Relaxed crystal structures

Li2NCl2 (I4/mmm), relaxed in r2SCAN:
{"group": "I4/mmm", "cell": {"a": 3.589, "c": 26.758}, "sites": [["N", "4e", 0, 0, 0.0204], ["Li", "4e", 0, 0, 0.1095], ["Cl", "4e", 0, 0, 0.2023], ["Li", "4e", 0, 0, 0.2997], ["Cl", "4e", 0, 0, 0.395]]}

Li2Cl3 (C2/m), relaxed in r2SCAN:
{"group": "C2/m", "cell": {"a": 5.074, "b": 5.134, "c": 14.701, "beta": 95.36}, "sites": [["Cl", "4i", 0.9111, 0, 0.0589], ["Cl", "4i", 0.6744, 0, 0.2373], ["Li", "4i", 0.1797, 0, 0.2412], ["Cl", "4i", 0.2263, 0, 0.4129], ["Li", "4i", 0.7264, 0, 0.411]]}

Li5NCl2 (Immm), relaxed in r2SCAN:
{"group": "Immm", "cell": {"a": 5.709, "b": 11.347, "c": 3.781}, "sites": [["N", "2a", 0, 0, 0], ["Li", "2c", 0.5, 0.5, 0], ["Li", "8n", 0.2252, 0.1248, 0], ["Cl", "4g", 0, 0.3212, 0]]}

Li4(N3)Cl3 (C2/m), relaxed in r2SCAN:
{"group": "C2/m", "cell": {"a": 6.067, "b": 3.548, "c": 13.688, "beta": 96.85}, "sites": [["N", "2a", 0, 0, 0], ["N", "4i", 0.0671, 0, 0.0841], ["Li", "4i", 0.4072, 0, 0.171], ["Cl", "4i", 0.7745, 0, 0.2804], ["Li", "4i", 0.137, 0, 0.3902], ["Cl", "2d", 0.5, 0, 0.5]]}
